Relaxed surfaces of BaTb2O4 (P21/m)

Miller indices refer to the conventional cell with roughly a = 10.5 Å, b = 3.5 Å, c = 30.6 Å, beta = 94.9°. A slab's termination, or an adsorbate's site, needn't be the most stable one. Unless it was free, the lattice is the bulk crystal's, which may come from another functional.

A (001) slab (10 Ba, 40 O and 20 Tb atoms), relaxed in r2SCAN:
70
Lattice="3.4717 0 0 0 10.4606 0 0 0 44.967" pbc="T T F"
O 2.604 0.088 7.952
Ba 2.604 2.454 8.573
O 0.868 7.439 8.758
Tb 0.868 9.683 8.966
Tb 2.604 6.151 9.102
O 0.868 4.505 9.229
O 0.868 1.342 10.177
O 2.604 9.287 10.664
O 2.604 5.943 11.226
Tb 2.604 0.81 11.707
Tb 0.868 4.404 11.652
Ba 0.868 7.91 12.102
O 2.604 3.068 12.287
O 0.868 0.229 13.023
O 0.868 5.384 13.715
O 2.604 8.258 14.45
Ba 0.868 2.632 14.615
Tb 2.604 6.03 15.038
Tb 0.868 9.665 15.067
O 2.604 0.728 15.517
O 2.604 4.011 16.172
O 0.868 6.441 16.593
O 0.868 9.709 17.329
Tb 0.868 4.42 17.726
Tb 2.604 0.776 17.767
Ba 2.604 7.806 18.201
O 0.868 2.199 18.355
O 2.604 5.049 19.036
O 2.604 10.272 19.85
O 0.868 7.425 20.526
Ba 2.604 2.586 20.675
Tb 2.604 6.012 21.13
Tb 0.868 9.646 21.152
O 0.868 4.492 21.574
O 0.868 1.222 22.255
O 2.604 9.238 22.712
O 2.604 5.969 23.393
Tb 2.604 0.815 23.815
Tb 0.868 4.449 23.837
Ba 0.868 7.874 24.292
O 2.604 3.036 24.441
O 0.868 0.189 25.117
O 0.868 5.412 25.931
O 2.604 8.262 26.612
Ba 0.868 2.654 26.766
Tb 2.604 6.041 27.241
Tb 0.868 9.684 27.2
O 2.604 0.751 27.638
O 2.604 4.02 28.374
O 0.868 6.45 28.795
O 0.868 9.732 29.45
Tb 2.604 0.796 29.9
Tb 0.868 4.431 29.929
Ba 2.604 7.829 30.352
O 0.868 2.203 30.517
O 2.604 5.077 31.252
O 2.604 10.232 31.944
O 0.868 7.392 32.68
Ba 2.604 2.551 32.865
Tb 2.604 6.056 33.315
Tb 0.868 9.651 33.26
O 0.868 4.518 33.741
O 0.868 1.174 34.303
O 2.604 9.118 34.79
O 2.604 5.956 35.738
Tb 0.868 4.31 35.865
Tb 2.604 0.778 36.001
O 2.604 3.022 36.209
Ba 0.868 8.007 36.394
O 0.868 10.373 37.015

A (10-2) slab (20 Ba, 80 O and 40 Tb atoms), relaxed in r2SCAN:
140
Lattice="3.4717 0 0 0 35.5855 0 0 0 34.3151" pbc="T T F"
O 2.657 17.733 8.292
O 0.921 24.624 8.594
O 2.657 10.355 8.664
O 2.657 27.884 8.704
O 0.921 7.233 9.064
Ba 2.657 30.264 9.14
O 0.921 32.324 9.074
Tb 0.921 16.822 9.226
Ba 2.657 20.055 9.381
Tb 0.921 26.757 9.441
Tb 2.657 23.731 9.536
Tb 0.921 11.324 9.574
Tb 2.657 8.399 9.712
O 2.657 0.097 9.877
Tb 2.657 33.45 10.013
O 0.921 22.042 10.084
Tb 0.921 1.476 10.228
Ba 0.921 5.2 10.25
O 2.657 3.06 10.399
O 0.921 18.467 10.605
O 2.657 16.031 10.702
O 2.657 25.529 10.694
O 2.657 12.43 10.757
O 0.921 9.634 10.921
O 0.921 27.998 11.423
O 2.657 30.952 11.597
O 0.921 33.712 11.563
O 2.657 6.964 11.724
Ba 0.921 14.125 11.951
Tb 2.657 17.846 12.071
O 2.657 20.154 12.305
O 0.921 1.609 12.365
Tb 0.921 21.621 12.373
Ba 0.921 25.358 12.635
Tb 2.657 28.768 12.607
Ba 2.657 10.421 12.775
O 2.657 23.155 12.777
Tb 0.921 31.819 12.845
Tb 2.657 3.156 12.877
O 0.921 4.571 12.996
Ba 2.657 35.166 13.009
Tb 0.921 6.945 13.234
O 0.921 17.637 13.559
O 0.921 12.195 13.923
O 0.921 29.799 13.878
O 2.657 14.833 14.036
O 2.657 32.569 14.148
O 2.657 27.099 14.192
O 0.921 8.901 14.402
O 0.921 21.545 14.7
O 2.657 6.592 14.811
O 2.657 2.509 15.016
Ba 2.657 19.474 15.014
O 0.921 34.962 15.022
Tb 0.921 15.926 15.12
Tb 2.657 23.097 15.132
Tb 2.657 12.83 15.229
O 0.921 24.539 15.315
Tb 0.921 26.827 15.691
Ba 0.921 4.812 15.924
Ba 2.657 30.393 15.897
Tb 2.657 8.609 15.958
Tb 0.921 1.353 16.078
Tb 2.657 33.793 16.083
O 0.921 13.947 16.373
O 2.657 16.706 16.364
O 2.657 10.972 16.758
O 0.921 32.545 16.917
O 0.921 28.656 17.021
O 0.921 19.199 17.068
O 2.657 0.217 17.159
O 2.657 26.346 17.206
O 2.657 22.457 17.311
O 0.921 8.445 17.47
O 0.921 2.711 17.864
O 2.657 5.47 17.855
Tb 2.657 18.063 18.15
Tb 0.921 21.209 18.145
Tb 0.921 10.808 18.27
Ba 2.657 14.605 18.304
Ba 0.921 24.609 18.331
Tb 2.657 28.175 18.536
O 2.657 30.463 18.913
Tb 0.921 6.586 18.999
Tb 2.657 3.491 19.108
Tb 0.921 31.905 19.096
O 0.921 16.908 19.212
O 2.657 20.04 19.206
Ba 0.921 35.528 19.214
O 0.921 12.825 19.417
O 2.657 33.457 19.528
O 2.657 10.515 19.826
O 0.921 27.903 20.036
O 0.921 22.433 20.079
O 0.921 4.584 20.191
O 2.657 7.221 20.305
O 2.657 25.203 20.35
O 2.657 1.78 20.669
Tb 2.657 12.472 20.993
O 2.657 14.846 21.232
Ba 0.921 19.836 21.218
Tb 0.921 16.261 21.351
Tb 2.657 23.183 21.383
Ba 0.921 8.995 21.453
O 0.921 31.847 21.451
Tb 0.921 26.234 21.621
Ba 2.657 29.644 21.593
O 2.657 17.808 21.863
Tb 2.657 33.381 21.855
O 0.921 34.848 21.923
Tb 0.921 1.571 22.157
Ba 2.657 5.292 22.277
O 0.921 12.453 22.504
O 0.921 24.05 22.631
O 2.657 21.29 22.665
O 2.657 27.004 22.805
O 2.657 9.783 23.307
O 0.921 3.385 23.525
O 0.921 6.986 23.47
O 0.921 29.473 23.534
O 2.657 0.95 23.623
O 0.921 16.356 23.828
Ba 2.657 14.217 23.977
Tb 2.657 17.94 23.999
O 2.657 32.96 24.143
Tb 0.921 21.553 24.214
O 0.921 19.32 24.351
Tb 0.921 11.017 24.516
Tb 2.657 8.092 24.653
Tb 0.921 31.271 24.692
Tb 2.657 28.245 24.786
Ba 0.921 34.947 24.847
Tb 2.657 2.594 25.002
Ba 0.921 24.738 25.088
O 2.657 12.183 25.164
O 2.657 22.678 25.154
O 0.921 27.118 25.524
O 0.921 9.061 25.564
O 2.657 30.378 25.634
O 0.921 1.683 25.936

A (21-1) slab (40 Ba, 160 O and 80 Tb atoms), relaxed in r2SCAN with the first 122 atoms held:
280
Lattice="12.5552 0 0 -4.077 30.5352 0 0 0 29.092" pbc="T T F"
Tb 11.792 1.457 12.121
Ba -2.347 22.721 12.136
Tb 9.5 10.909 12.231
O 3.242 11.537 12.215
O 3.548 16.324 12.189
Ba 3.891 20.343 12.224
Tb 1.41 29.305 12.232
O 9.533 7.116 12.435
Tb 3.211 7.57 12.384
O 6.976 16.07 12.393
Tb 7.696 25.946 12.398
Tb 9.498 4.866 12.52
O 10.217 14.742 12.525
Tb 1.428 23.242 12.534
O 7.66 23.695 12.482
Tb 3.228 1.506 12.686
Ba 0.748 10.468 12.694
O 1.09 14.488 12.729
O 1.396 19.275 12.703
Tb 7.693 19.903 12.686
Ba 6.985 8.091 12.781
Tb 1.443 16.967 12.845
Tb 5.402 29.355 12.796
O -0.814 29.782 12.817
O 5.462 25.55 13.018
Tb -0.881 25.934 12.956
O 4.034 3.625 13.119
Tb 5.424 23.292 13.102
O 10.309 2.809 13.157
O 7.36 4.294 13.212
O 1.089 2.142 13.32
O -1.324 12.041 13.328
Tb 5.339 17.314 13.331
Tb -0.814 19.776 13.296
Ba -3.363 28.906 13.251
O 8.25 12.464 13.412
O -0.754 17.486 13.446
Ba 2.912 26.434 13.368
O 4.9 6.525 13.556
O 1.913 6.084 13.678
O 6.241 21.278 13.741
O -0.028 21.937 13.715
Ba 9.112 16.89 13.773
O 3.281 22.723 13.79
O 8.178 0.435 13.94
O 5.684 10.517 13.886
O 9.589 20.433 13.92
O 7.096 30.515 13.866
O -0.563 8.227 14.016
Ba 6.162 14.06 14.034
O 2.747 9.014 14.092
O 9.032 9.672 14.066
O 0.805 24.867 14.128
O -2.182 24.425 14.25
Ba -0.194 4.516 14.439
O 3.472 13.464 14.361
O 7.024 18.487 14.394
Tb 3.533 11.174 14.511
Tb 9.935 13.636 14.476
O 4.042 18.91 14.479
O 1.629 28.808 14.487
Ba 6.081 2.045 14.556
O 7.914 26.656 14.595
O 4.965 28.141 14.65
Tb 9.849 7.658 14.705
O -1.315 27.325 14.687
O 9.812 5.401 14.788
Tb 3.6 5.016 14.85
O 3.532 1.169 14.989
Tb 9.872 1.595 15.01
Tb 1.276 13.983 14.962
Ba 8.288 22.859 15.025
Tb 7.58 11.048 15.121
O 1.323 11.676 15.104
O 1.628 16.462 15.078
Ba 1.971 20.482 15.113
Tb -0.51 29.444 15.121
O 7.613 7.255 15.324
Tb 1.291 7.708 15.273
O 5.056 16.209 15.282
Tb 5.776 26.085 15.287
Tb 7.578 5.004 15.409
O 8.297 14.88 15.414
Tb -0.492 23.381 15.423
O 5.74 23.834 15.371
Tb 1.309 1.645 15.575
Ba -1.172 10.607 15.583
O -0.83 14.627 15.618
O -0.524 19.413 15.592
Tb 5.773 20.041 15.575
Ba 5.066 8.23 15.67
Tb -0.477 17.105 15.734
Tb 3.482 29.494 15.685
O -2.733 29.92 15.706
Tb -2.801 26.073 15.846
O 3.542 25.688 15.908
O 8.389 2.947 16.046
O 2.114 3.763 16.009
Tb 3.505 23.43 15.991
O 5.44 4.432 16.101
Ba 7.273 29.044 16.14
O 11.725 2.281 16.209
O 9.312 12.179 16.217
Tb 3.419 17.453 16.22
Tb 9.821 19.915 16.185
O 6.33 12.602 16.301
O 9.881 17.624 16.335
Ba 0.992 26.573 16.257
O 2.981 6.664 16.446
O -0.007 6.222 16.567
O 4.322 21.416 16.63
O -1.948 22.075 16.604
Ba 7.192 17.029 16.662
O 1.361 22.862 16.679
O 9.253 0.118 16.756
O 6.258 0.573 16.829
O 3.764 10.656 16.775
O 7.669 20.571 16.81
O 10.073 8.365 16.905
Ba 4.242 14.198 16.923
O 0.827 9.152 16.981
O 7.112 9.811 16.955
Ba 3.351 5.18 7.888
O 5.729 5.704 8.112
O 12.055 0.297 8.341
O 3.152 7.531 8.373
O 0.544 9.697 8.541
Ba 9.799 1.211 8.596
O 6.722 8.817 8.614
O 9.455 10.216 8.56
O 7.196 13.087 8.729
O 1.703 24.053 8.652
Tb 7.377 10.899 8.855
O 7.706 18.894 8.945
Ba -0.611 23.304 8.896
O 1.044 5.24 9.004
O 5.407 28.915 9.005
Tb 1.071 7.666 9.092
Ba 2.452 11.238 9.145
O -0.864 25.945 9.111
O 2.769 27.099 9.111
O -3.472 27.87 9.084
O 7.311 0.912 9.19
Ba 5.548 19.871 9.189
Tb 7.241 4.804 9.283
Tb 1.033 1.31 9.405
Tb 5.17 7.581 9.391
Tb -1.189 10.761 9.417
O 4.982 11.501 9.423
Tb 5.29 13.763 9.391
Tb 3.254 29.183 9.436
Ba 8.978 8.017 9.536
O 5.419 16.166 9.466
O -3.076 23.526 9.547
O 11.43 6.997 9.629
Tb -3.021 25.85 9.597
Tb 11.536 4.82 9.762
O 9.013 16.055 9.833
O 3.267 18.962 9.811
Tb 3.189 23.134 9.816
Tb 7.49 29.152 9.772
O 3.096 14.362 9.859
Tb 9.415 19.719 9.914
Tb 1.216 25.891 9.924
Tb 5.243 1.4 9.967
Tb 3.357 16.604 10.035
O 1.06 29.717 10.013
O 9.338 4.246 10.122
O 7.332 25.353 10.202
Ba 5.038 26.545 10.194
Ba -1.252 28.605 10.153
O 3.06 1.84 10.321
O -0.259 2.702 10.274
Tb 7.253 17.106 10.342
Tb 7.43 23.188 10.34
O 6.091 3.432 10.38
Tb 1.205 19.474 10.523
O 0.522 11.98 10.588
O 10.265 12.358 10.639
O 1.103 17.262 10.641
O 5.266 22.51 10.599
O 6.85 6.325 10.71
Ba -1.54 16.702 10.84
O -0.996 19.95 10.802
O 1.98 21.711 10.837
O 3.823 5.919 10.868
Ba 8.254 13.896 10.914
O 8.295 21.183 10.923
O -3.459 30.448 10.985
O 10.119 0.384 11.1
O 7.584 10.492 11.084
O 1.289 8.037 11.248
O 11.014 9.581 11.227
O 4.792 8.778 11.333
O 2.808 24.637 11.266
Ba 1.876 4.431 11.423
O -0.277 24.153 11.429
Tb 5.349 10.96 11.54
O 9.029 18.445 11.549
O 5.385 13.369 11.556
O 5.942 18.864 11.609
O 3.534 28.73 11.634
Ba 8.098 1.937 11.659
Tb -0.704 13.389 11.697
O -2.737 26.438 11.741
Tb -0.852 7.534 11.823
O 0.646 27.165 11.802
O 6.934 28.011 11.766
O 11.729 5.228 11.897
Tb 5.465 4.929 11.992
Tb 3.164 13.757 12.004
O 5.471 1.055 12.119
O -1.1 25.11 16.945
O 8.39 24.639 17.129
Tb 1.583 11.331 17.237
O 1.597 13.572 17.284
Tb 8.114 13.825 17.324
O 5.052 18.533 17.255
O 2.003 18.89 17.328
Tb 7.869 7.735 17.423
Ba 10.284 4.41 17.545
O -3.307 27.501 17.524
O 2.947 28.253 17.488
O -0.312 29.072 17.522
Ba 4.017 2.368 17.62
O 7.975 5.58 17.618
O 5.951 26.742 17.642
Tb -0.679 14.182 17.738
O 1.693 1.252 17.814
Tb 5.701 11.231 17.849
Tb 1.567 5.033 17.878
Tb -2.483 29.601 17.868
Tb 7.834 1.836 18.035
Tb -0.448 7.736 17.959
O -0.589 11.874 17.976
Tb 3.784 26.207 18.036
O -0.312 16.488 18.105
Tb 5.761 5.089 18.22
O 5.826 7.428 18.218
O 3.095 16.174 18.231
Ba 6.2 22.828 18.207
O 3.884 24.031 18.181
Ba -0.123 20.813 18.305
Tb 12.053 1.807 18.387
O 9.853 14.77 18.358
O 6.443 14.94 18.361
O -2.323 19.423 18.43
Tb 1.72 29.7 18.392
Ba 9.583 10.94 18.482
Tb 10.01 17.234 18.489
Tb -2.559 23.44 18.455
Tb 3.79 20.191 18.624
Tb 7.978 26.182 18.558
O 8.013 30.044 18.614
O -0.032 3.871 18.718
O 6.219 3.082 18.754
O 3.624 5.009 18.767
Tb 1.703 23.497 18.798
O 1.717 25.818 18.807
O 9.909 2.003 18.886
Ba 3.345 7.623 18.885
Tb 1.653 17.559 18.906
O 7.504 12.185 19.014
Tb 7.937 20.091 18.98
O 7.992 17.777 19.116
O 1.015 6.897 19.173
O 4.544 12.664 19.254
O 2.163 21.468 19.288
O 8.523 22.137 19.268
O -0.469 23.381 19.283
Ba 5.539 29.872 19.275
O 5.827 20.521 19.395
Ba -0.758 26.038 19.432
O 7.316 0.133 19.483
O -3.082 25.255 19.727
Ba 5.367 17.364 19.815
O 3.143 18.518 20.022
Tb 6.205 13.75 20.07
Ba 2.783 14.285 20.116
O 4.775 15.029 21.009

A (100) slab (20 Ba, 80 O and 40 Tb atoms), relaxed in r2SCAN with the first 52 atoms held:
140
Lattice="6.9433 0 0 0 30.6099 0 0 0 26.2231" pbc="T T F"
Tb 2.604 29.35 11.246
Tb 6.075 29.35 11.246
O 0.868 0.328 11.522
O 4.34 0.328 11.522
O 2.604 25.546 11.496
O 6.075 25.546 11.496
Ba 2.604 13.991 11.634
Ba 6.075 13.991 11.634
O 0.868 16.085 11.632
O 4.34 16.085 11.632
Tb 2.604 23.299 11.732
Tb 6.075 23.299 11.732
O 0.868 4.286 12.171
O 4.34 4.286 12.171
Ba 0.868 8.124 12.296
Ba 4.34 8.124 12.296
Tb 2.604 17.347 12.341
Tb 6.075 17.347 12.341
O 2.604 10.521 12.504
O 6.075 10.521 12.504
O 0.868 18.915 12.613
O 4.34 18.915 12.613
Ba 2.604 2.016 12.748
Ba 6.075 2.016 12.748
O 0.868 22.82 13.198
O 4.34 22.82 13.198
Ba 0.868 26.571 13.324
Ba 4.34 26.571 13.324
O 2.604 28.913 13.515
O 6.075 28.913 13.515
O 2.604 6.643 13.777
O 6.075 6.643 13.777
O 0.868 13.558 13.754
O 4.34 13.558 13.754
Ba 2.604 20.562 13.812
Ba 6.075 20.562 13.812
Tb 0.868 11.266 13.876
Tb 4.34 11.266 13.876
Tb 0.868 5.114 14.317
Tb 4.34 5.114 14.317
O 2.604 16.597 14.561
O 6.075 16.597 14.561
O 0.868 1.285 14.724
O 4.34 1.285 14.724
O 2.604 25.091 14.832
O 6.075 25.091 14.832
Tb 0.868 29.636 14.874
Tb 4.34 29.636 14.874
O 0.868 9.215 14.997
O 4.34 9.215 14.997
O 2.604 3.865 15.057
O 6.075 3.865 15.057
Ba 4.34 28.275 8.031
O 2.604 11.73 8.117
O 6.075 11.73 8.117
Ba 2.596 22.413 8.339
Ba 6.083 22.413 8.339
Tb 0.868 13.067 8.352
Tb 4.34 13.068 8.352
O 0.868 20.737 8.441
O 4.34 20.743 8.443
O 2.717 26.351 8.596
O 5.962 26.351 8.596
O 2.603 14.62 8.727
O 6.076 14.62 8.727
Ba 0.868 16.695 9.044
Ba 4.34 16.7 9.044
Tb 0.868 7.267 9.074
Tb 4.34 7.251 9.079
O 2.68 30.365 9.121
O 5.999 30.365 9.121
O 4.34 5.147 9.212
O 0.868 5.169 9.205
Tb 0.868 1.065 9.485
Tb 4.34 1.194 9.545
O 0.868 9.337 9.827
O 4.34 9.331 9.818
Tb 0.868 26.016 9.816
O 2.558 2.503 10.038
O 6.121 2.503 10.038
Tb 4.34 25.754 9.99
Tb 2.605 10.741 10.13
Tb 6.074 10.741 10.13
O 0.868 23.627 10.125
O 2.605 18.213 10.166
O 6.075 18.213 10.166
O 4.34 23.511 10.178
O 2.603 7.058 10.327
O 6.076 7.058 10.327
O 0.868 12.319 10.38
O 4.34 12.319 10.38
Tb 0.868 19.906 10.438
Tb 4.34 19.92 10.439
Tb 2.594 4.606 10.562
Tb 6.085 4.606 10.562
O 4.34 28.059 10.747
O 0.868 28.006 10.991
O 2.597 21.124 11.114
O 6.082 21.124 11.114
Tb 2.604 14.16 15.217
Tb 6.075 14.16 15.217
O 2.604 11.842 15.36
O 6.076 11.842 15.36
Tb 0.868 23.52 15.473
Tb 4.34 23.512 15.469
Tb 2.604 7.996 15.779
Tb 6.075 7.996 15.779
O 0.868 19.677 15.837
O 4.34 19.674 15.836
O 4.34 27.591 15.883
Tb 0.868 17.068 16.053
Tb 4.34 17.069 16.052
O 2.608 22.15 16.064
O 6.071 22.15 16.064
Tb 2.614 1.886 16.189
Tb 6.066 1.886 16.189
O 0.868 6.314 16.323
O 4.34 6.314 16.332
O 0.868 14.898 16.389
O 4.34 14.898 16.39
O 0.868 27.801 16.361
O 2.503 30.269 16.409
O 6.176 30.269 16.409
Tb 2.633 26.236 16.638
Tb 6.046 26.236 16.638
Tb 2.604 20.042 17.017
Tb 6.075 20.042 17.017
O 0.868 24.99 17.148
O 4.34 24.98 17.204
Ba 0.868 10.831 17.343
Ba 4.34 10.831 17.344
O 2.603 17.944 17.27
O 6.076 17.944 17.27
O 0.868 2.746 17.443
O 4.34 2.891 17.389
Ba 2.603 4.849 17.612
Ba 6.076 4.849 17.612
O 2.605 9.183 17.568
O 6.075 9.183 17.568
Ba 0.868 29.588 18.086

A (210) slab (40 Ba, 160 O and 80 Tb atoms), relaxed in r2SCAN with the first 114 atoms held:
280
Lattice="12.5552 0 0 -2.1571 30.5338 0 0 0 28.4506" pbc="T T F"
O 3.316 19.027 11.945
O 10.17 12.18 12.007
Tb 9.613 19.654 11.988
O 9.58 23.449 12.144
Ba 8.001 1.699 12.159
O 1.357 7.905 12.207
Tb 3.347 22.993 12.152
Ba 1.726 4.171 12.277
O 7.604 10.197 12.295
Tb 9.615 25.698 12.273
O 4.667 8.681 12.357
O 10.952 9.339 12.393
Tb 7.259 17.016 12.385
Tb 3.33 29.058 12.425
O 5.452 0.786 12.508
O 1.166 17.176 12.515
Tb 11.792 1.209 12.57
Tb 1.105 19.471 12.583
Tb 5.52 4.629 12.734
O 11.732 5.018 12.708
Tb 7.344 22.989 12.722
Tb 11.769 7.274 12.839
Ba 8.082 13.71 12.777
Ba 11.031 16.552 12.784
Tb 1.039 25.633 12.828
O 7.382 25.244 12.853
Tb 5.453 10.792 12.979
O 5.392 13.086 13.046
Tb 7.322 29.054 12.992
Tb 3.228 1.205 13.136
O 1.106 29.476 13.053
Tb -0.7 13.246 13.176
O 8.161 20.924 13.168
O 1.891 21.582 13.204
Tb 9.498 4.565 13.289
O -1.046 20.065 13.267
Ba 4.832 26.092 13.284
O 9.533 6.813 13.417
Tb 3.211 7.269 13.409
O 5.201 22.358 13.354
Ba -1.443 28.563 13.402
Tb 9.5 10.609 13.574
O 3.242 11.235 13.616
O 8.944 18.083 13.555
O 10.309 2.457 13.728
Tb 3.195 13.546 13.693
O 5.962 18.496 13.679
O 1.089 1.778 13.827
O 4.034 3.273 13.768
O 7.36 3.93 13.924
Ba 6.985 7.751 13.854
O 2.725 24.459 13.893
Ba 0.748 10.126 13.992
O 3.548 16.003 14.043
O -0.262 24.008 13.973
O 10.217 14.396 14.228
O 6.976 15.731 14.223
O 9.016 30.107 14.167
O 8.178 0.02 14.283
O 1.09 14.124 14.407
O 4.9 6.119 14.478
Ba 3.891 20.001 14.459
O 9.834 26.197 14.527
O 1.913 5.668 14.557
Ba 10.208 22.376 14.596
O 3.549 28.349 14.623
O 0.605 26.854 14.682
O 6.885 27.67 14.722
O 11.231 11.631 14.772
Tb 1.443 16.581 14.757
O 1.396 18.892 14.834
O 8.25 12.044 14.896
Tb 7.693 19.518 14.877
Ba 6.081 1.564 15.048
Tb 1.428 22.858 15.042
O 7.66 23.314 15.033
O 11.993 7.769 15.097
Ba -0.194 4.035 15.166
O 2.747 8.545 15.246
O 5.684 10.062 15.184
Tb 7.696 25.562 15.162
O 9.032 9.203 15.282
Tb 5.339 16.881 15.274
Tb 1.41 28.922 15.315
O 3.532 0.65 15.397
O -0.754 17.041 15.405
Tb 9.872 1.073 15.459
Tb -0.814 19.335 15.472
Tb 3.6 4.494 15.623
O 9.812 4.883 15.598
Tb 5.424 22.853 15.612
Tb 9.849 7.138 15.728
Ba 6.162 13.575 15.666
Ba 9.112 16.417 15.674
O 5.462 25.109 15.742
Tb -0.881 25.497 15.717
Tb 3.533 10.656 15.868
O 3.472 12.95 15.935
Tb 5.402 28.918 15.881
O -0.814 29.341 15.942
Tb 1.309 1.069 16.025
Tb 9.935 13.11 16.066
O 6.241 20.788 16.057
O -0.028 21.446 16.093
Tb 7.578 4.429 16.178
O 9.589 19.929 16.156
O 3.281 22.222 16.243
Ba 2.912 25.956 16.174
O 7.613 6.678 16.307
Tb 1.291 7.134 16.298
Ba 9.193 28.428 16.291
O 7.024 17.947 16.444
Tb 7.58 10.473 16.463
O 1.323 11.1 16.506
O 9.82 19.042 8.1
Ba 7.517 19.727 8.089
O 7.262 17.267 8.217
Ba 1.313 23.46 8.444
O 3.651 24.165 8.355
O 12.056 0.415 8.694
O 10.79 15.903 8.778
O 5.802 5.802 8.949
Ba 9.768 1.231 9.024
O 1.058 25.994 8.964
Ba 3.474 5.015 9.146
Tb 5.335 17.106 9.104
O 5.183 19.221 9.138
O 4.704 27.138 9.123
O -1.556 27.917 9.142
Tb -1.168 19.872 9.238
O -1.137 23.543 9.178
O 7.324 29.01 9.163
O -0.409 12.491 9.328
Tb 9.209 17.188 9.408
Tb 5.125 23.133 9.451
Tb -1.11 25.851 9.464
O 7.278 0.94 9.594
O 3.187 7.605 9.561
Ba 9.939 13.696 9.605
O 3.052 17.291 9.602
Tb 5.168 29.177 9.624
O 6.742 8.858 9.702
O 0.561 9.513 9.739
O 9.451 10.376 9.699
Ba 0.28 16.626 9.729
Tb 1.027 1.32 9.847
O 0.999 5.132 9.801
Tb 3.137 25.855 9.817
Tb 3.079 19.552 9.885
Tb 7.297 4.778 10.024
Tb 1.013 7.462 10.033
Tb 9.354 23.136 9.989
O 9.267 25.318 10.026
Tb 9.414 29.125 9.957
Tb 7.38 10.86 10.175
O 0.918 19.999 10.193
Ba 6.955 26.464 10.165
O 2.961 29.665 10.233
O 7.254 13.145 10.253
O 3.88 21.665 10.343
O 7.182 22.555 10.269
Ba 0.664 28.515 10.288
Tb 5.213 1.318 10.386
Tb 5.276 7.496 10.387
O 10.245 21.135 10.426
Tb 11.487 4.706 10.539
Tb 11.462 10.717 10.521
Tb 1.094 13.315 10.512
O 11.397 6.874 10.603
O 10.962 18.305 10.636
Ba 9.069 8.053 10.686
O 3.053 1.83 10.784
Ba 2.821 10.077 10.801
O 5.027 11.444 10.797
O 7.893 18.71 10.82
O 12.313 2.618 10.893
O 6.039 3.36 10.936
O 9.324 4.115 10.874
Tb 5.251 13.575 10.937
O 4.724 24.517 11.018
O 5.464 16.205 11.077
O 1.681 24.053 11.115
O 8.867 15.905 11.323
O -1.533 30.316 11.284
O 3.07 14.311 11.433
O -0.279 14.621 11.411
O 10.098 0.259 11.456
O 6.879 6.168 11.597
Ba 5.953 20.166 11.574
O -0.811 26.247 11.648
O 3.811 5.684 11.742
Ba -0.299 22.548 11.702
Tb 3.308 16.633 11.844
O 2.554 26.981 11.782
O 8.851 27.819 11.825
O 5.45 28.561 11.768
O 0.711 11.864 11.974
O 3.927 18.263 16.477
O 8.343 2.308 16.625
Tb 1.33 13.494 16.606
O 11.744 1.565 16.683
O 2.084 3.146 16.669
Ba 4.937 7.579 16.748
O 0.827 24.443 16.708
O 5.45 3.88 16.802
Ba 11.241 9.961 16.877
O 10.315 23.959 16.853
O 4.917 15.506 17.04
O 1.569 15.816 17.017
O 7.096 29.868 16.994
O 8.327 14.221 17.128
O 4.014 30.345 17.166
O 2.957 6.074 17.336
O -0.086 5.61 17.433
O -0.826 13.922 17.373
Tb -0.613 16.552 17.514
O -1.401 26.767 17.514
O 9.3 11.417 17.631
Ba 1.818 20.05 17.65
O 7.869 26.012 17.577
O 4.88 27.509 17.558
O -0.388 18.683 17.654
O 1.585 28.296 17.667
O 6.231 11.822 17.815
Ba 8.125 22.074 17.765
O 5.796 23.252 17.848
Tb 3.544 16.812 17.938
Tb 5.732 19.41 17.93
Tb 5.706 25.421 17.912
O 6.948 8.992 18.024
O 0.758 8.462 18.108
Tb -0.637 22.63 18.064
Tb -0.575 28.809 18.065
O 1.677 0.462 18.217
Ba 3.974 1.612 18.162
O 10.011 7.572 18.181
O 9.94 16.982 18.197
Ba 10.239 3.663 18.285
O 3.721 10.128 18.258
Tb 9.814 19.267 18.275
O 7.926 4.809 18.425
Tb 3.626 22.665 18.417
Tb 9.897 25.349 18.426
Tb 7.779 1.002 18.494
Tb 7.839 6.991 18.462
Tb 1.501 4.272 18.634
Tb 1.56 10.575 18.566
O 3.639 24.995 18.65
Tb 3.612 28.807 18.603
Ba 4.358 13.501 18.721
O 4.077 20.614 18.711
O 10.452 21.269 18.749
Tb 12.026 0.95 18.827
O 1.586 12.835 18.848
Ba 7.255 16.431 18.846
O 7.742 19.751 18.751
O 1.452 22.522 18.889
O 9.915 29.187 18.856
Tb 5.749 4.275 18.986
Tb -0.487 6.994 19
Tb 7.985 12.939 19.043
O 5.047 17.636 19.123
Tb 5.807 10.255 19.212
O 9.87 1.117 19.288
O 6.195 2.21 19.309
O -0.065 2.989 19.327
O 5.775 6.584 19.273
O -0.545 10.906 19.312
Tb -0.697 13.021 19.347
Ba 1.164 25.112 19.305
Ba 7.425 28.896 19.426
O 3.581 4.133 19.487
O -1.163 24.325 19.502
O 6.404 14.224 19.673
O 5.137 29.712 19.757
Ba 3.325 6.667 20.007
O 0.987 5.962 20.096
O 9.932 12.86 20.234
Ba 9.676 10.4 20.361
O 7.374 11.085 20.35
